Relaxed structures: R-3m CaCN2(01-12) on P3121 Te(10-10)

4 cells of CaCN2(01-12) on 3 of Te(10-10), with [2-1-10] along [1-21-3]; the film is strained by +3.5% and −2.4% in the plane and +0.7% along its normal. The learned potential PET-MAD placed the film on the substrate, for up to three pairs of terminations. DFT then relaxed up to 6 Å on each side of the interface, with the rest of the substrate held and the rest of the film rigid, and the same atoms of each slab alone.

The interface (28 C, 28 Ca, 56 N and 54 Te atoms), relaxed in r2SCAN+rVV10:
166
Lattice="4.4666 5.9503 0 -8.9331 5.9503 0 0 0 56" pbc="T T F"
Te -6.184 5.838 6.829
Te -1.718 5.838 6.829
Te 2.749 5.838 6.829
Te 1.069 1.902 7.742
Te -3.398 7.852 7.742
Te 1.069 7.852 7.742
Te -1.65 3.876 8.854
Te 2.817 3.876 8.854
Te -1.65 9.826 8.854
Te -8.361 5.936 10.749
Te -3.894 5.936 10.749
Te 0.573 5.936 10.749
Te -1.185 1.983 11.763
Te -5.651 7.934 11.763
Te -1.185 7.934 11.763
Te -3.874 3.967 12.789
Te 0.592 3.967 12.789
Te -3.874 9.917 12.789
Te -6.107 5.95 14.605
Te -1.641 5.95 14.605
Te 2.826 5.95 14.605
Te 1.048 1.983 15.631
Te -3.418 7.934 15.631
Te 1.048 7.934 15.631
Te -1.641 3.967 16.657
Te 2.826 3.967 16.657
Te -1.641 9.917 16.657
Te -8.341 5.95 18.473
Te -3.874 5.95 18.473
Te 0.592 5.95 18.473
Te -1.185 1.983 19.499
Te -5.651 7.934 19.499
Te -1.185 7.934 19.499
Te -3.874 3.967 20.525
Te 0.592 3.967 20.525
Te -3.874 9.917 20.525
Te -6.107 5.95 22.341
Te -1.641 5.95 22.341
Te 2.826 5.95 22.341
Te 1.048 1.983 23.367
Te -3.418 7.934 23.367
Te 1.048 7.934 23.367
Te -1.65 3.991 24.392
Te 2.835 3.99 24.364
Te -1.639 9.932 24.369
Te 0.576 5.929 26.228
Te -8.346 6.05 26.212
Te -3.928 6.007 26.244
Te -1.313 2.003 27.226
Te -1.264 7.894 27.22
Te -5.698 7.993 27.358
Te -4 3.961 28.147
Te -3.82 9.989 28.153
Te 0.292 4.069 28.297
N 1.259 5.802 30.905
N -3.269 8.672 30.941
N -0.975 2.823 30.967
N -5.507 5.72 31.032
Ca -3.257 2.209 31.292
C 0.023 2.203 31.296
C -4.454 5.188 31.332
Ca -1.041 5.2 31.273
C 2.255 5.193 31.266
Ca -5.553 8.092 31.276
C -2.212 8.151 31.259
Ca -3.315 11.065 31.327
N 1.036 1.583 31.632
N -3.384 4.641 31.632
N 3.255 4.574 31.643
N -1.149 7.626 31.604
N -3.141 2.095 33.684
N -0.9 5.084 33.675
N -5.393 8.017 33.685
N -3.171 10.979 33.719
C -2.152 1.533 34.146
Ca -3.253 4.521 34.102
C 0.081 4.514 34.141
Ca -7.739 7.462 34.107
C -4.388 7.482 34.144
Ca -1.028 7.499 34.098
Ca -5.52 10.437 34.108
C -6.624 4.5 34.163
N -1.161 0.97 34.604
N 1.064 3.94 34.604
N -5.608 3.969 34.605
N -3.38 6.947 34.6
N -2.998 4.272 36.499
N -7.464 7.247 36.499
N -0.765 7.247 36.499
N -5.231 10.222 36.499
Ca -0.892 0.809 37.035
Ca -5.359 3.784 37.035
C -2.008 3.788 37.037
Ca 1.341 3.784 37.035
C -6.474 6.763 37.037
Ca -3.126 6.759 37.035
C 0.226 6.763 37.037
C -4.241 9.738 37.037
N -1.018 3.303 37.575
N -5.485 6.278 37.575
N 1.215 6.278 37.575
N -3.251 9.253 37.575
N -0.686 0.5 39.44
N -5.152 3.475 39.44
N 1.547 3.476 39.44
N -2.919 6.451 39.44
C -4.162 2.992 39.978
Ca -0.814 2.988 39.976
C -8.629 5.967 39.978
Ca -5.28 5.963 39.976
C -1.929 5.967 39.978
Ca 1.42 5.963 39.976
C -6.395 8.942 39.978
Ca -3.047 8.938 39.976
N -3.173 2.506 40.516
N -7.639 5.481 40.516
N -0.94 5.481 40.516
N -5.406 8.457 40.516
N -0.607 2.679 42.38
N -5.074 5.654 42.38
N 1.626 5.654 42.38
N -2.841 8.63 42.38
Ca -2.968 2.192 42.917
C 0.383 2.196 42.918
Ca -7.435 5.167 42.917
C -4.083 5.171 42.918
Ca -0.735 5.167 42.917
C 2.616 5.171 42.918
Ca -5.202 8.142 42.917
C -1.85 8.146 42.918
N -3.094 4.685 43.456
N -7.561 7.66 43.456
N -0.861 7.66 43.456
N -5.327 10.636 43.456
N -2.682 2.022 45.359
N -7.149 4.997 45.359
N -0.449 4.997 45.359
N -4.915 7.972 45.359
C -1.689 1.474 45.827
C -6.156 4.449 45.827
C 0.544 4.449 45.827
C -3.922 7.425 45.827
Ca -2.807 4.45 45.882
Ca -7.273 7.425 45.882
Ca -0.573 7.425 45.882
Ca -5.04 10.4 45.882
N -0.698 0.926 46.294
N -5.164 3.901 46.294
N 1.536 3.901 46.294
N -2.931 6.876 46.294
N -2.638 4.338 48.388
N -7.104 7.313 48.388
N -0.405 7.313 48.388
N -4.871 10.288 48.388
Ca -0.545 0.823 48.691
Ca -5.012 3.798 48.691
Ca 1.688 3.798 48.691
Ca -2.779 6.774 48.691
C -1.608 3.76 48.767
C -6.074 6.736 48.767
C 0.626 6.736 48.767
C -3.841 9.711 48.767
N -0.592 3.189 49.117
N -5.059 6.165 49.117
N 1.641 6.165 49.117
N -2.825 9.14 49.117

The strained slab of R-3m CaCN2(01-12) alone (28 C, 28 Ca and 56 N atoms), relaxed in r2SCAN+rVV10:
112
Lattice="4.4666 5.9503 0 -8.9331 5.9503 0 0 0 32" pbc="T T F"
N -0.994 2.78 6.924
N -5.46 5.756 6.924
N 1.239 5.756 6.924
N -3.227 8.731 6.924
C 0.027 2.208 7.265
Ca -1.036 5.144 7.316
C -4.44 5.183 7.265
C 2.26 5.183 7.265
Ca -5.503 8.12 7.315
Ca 1.197 8.12 7.316
C -2.207 8.158 7.265
Ca -3.269 11.095 7.315
N 1.062 1.627 7.622
N -3.404 4.602 7.622
N 3.296 4.602 7.621
N -1.171 7.577 7.622
N -0.909 5.054 9.706
N -5.375 8.029 9.706
N 1.325 8.029 9.706
N -3.142 11.004 9.706
Ca -3.264 4.506 10.11
Ca -7.73 7.481 10.11
Ca -1.031 7.481 10.11
Ca -5.497 10.457 10.11
C -2.145 1.53 10.167
C -6.611 4.505 10.167
C 0.089 4.505 10.167
C -4.378 7.48 10.167
N -1.146 0.98 10.623
N -5.612 3.955 10.623
N 1.087 3.955 10.623
N -3.379 6.93 10.623
N -2.982 4.27 12.521
N -7.449 7.245 12.521
N -0.749 7.245 12.521
N -5.215 10.22 12.521
Ca -0.877 0.807 13.057
Ca -5.343 3.783 13.057
C -1.992 3.786 13.059
Ca 1.357 3.783 13.057
C -6.458 6.761 13.059
Ca -3.11 6.758 13.057
C 0.241 6.761 13.059
C -4.225 9.737 13.059
N -1.002 3.301 13.597
N -5.469 6.276 13.597
N 1.231 6.276 13.597
N -3.236 9.251 13.597
N -0.67 0.499 15.461
N -5.137 3.474 15.461
N 1.563 3.474 15.461
N -2.903 6.449 15.461
C -4.146 2.99 15.999
Ca -0.798 2.986 15.998
C -8.613 5.965 15.999
Ca -5.264 5.961 15.998
C -1.913 5.965 15.999
Ca 1.435 5.961 15.998
C -6.38 8.94 15.999
Ca -3.031 8.937 15.998
N -3.157 2.505 16.537
N -7.623 5.48 16.537
N -0.924 5.48 16.537
N -5.39 8.455 16.537
N -0.591 2.678 18.402
N -5.058 5.653 18.402
N 1.642 5.653 18.402
N -2.825 8.628 18.402
Ca -2.952 2.19 18.938
C 0.399 2.194 18.94
Ca -7.419 5.165 18.938
C -4.068 5.169 18.94
Ca -0.719 5.165 18.938
C 2.632 5.169 18.94
Ca -5.186 8.14 18.938
C -1.834 8.144 18.94
N -3.078 4.684 19.478
N -7.545 7.659 19.478
N -0.845 7.659 19.478
N -5.311 10.634 19.478
N -2.667 2.02 21.381
N -7.133 4.995 21.381
N -0.433 4.995 21.381
N -4.9 7.97 21.381
C -1.673 1.473 21.849
C -6.14 4.448 21.849
C 0.56 4.448 21.849
C -3.907 7.423 21.849
Ca -2.791 4.448 21.904
Ca -7.258 7.423 21.904
Ca -0.558 7.423 21.904
Ca -5.024 10.398 21.904
N -0.682 0.924 22.315
N -5.149 3.899 22.315
N 1.551 3.899 22.315
N -2.915 6.875 22.315
N -2.622 4.336 24.41
N -7.089 7.311 24.41
N -0.389 7.311 24.41
N -4.856 10.286 24.41
Ca -0.529 0.822 24.712
Ca -4.996 3.797 24.712
Ca 1.704 3.797 24.712
Ca -2.763 6.772 24.712
C -1.592 3.759 24.789
C -6.059 6.734 24.789
C 0.641 6.734 24.789
C -3.825 9.709 24.789
N -0.576 3.188 25.139
N -5.043 6.163 25.139
N 1.657 6.163 25.139
N -2.809 9.138 25.139
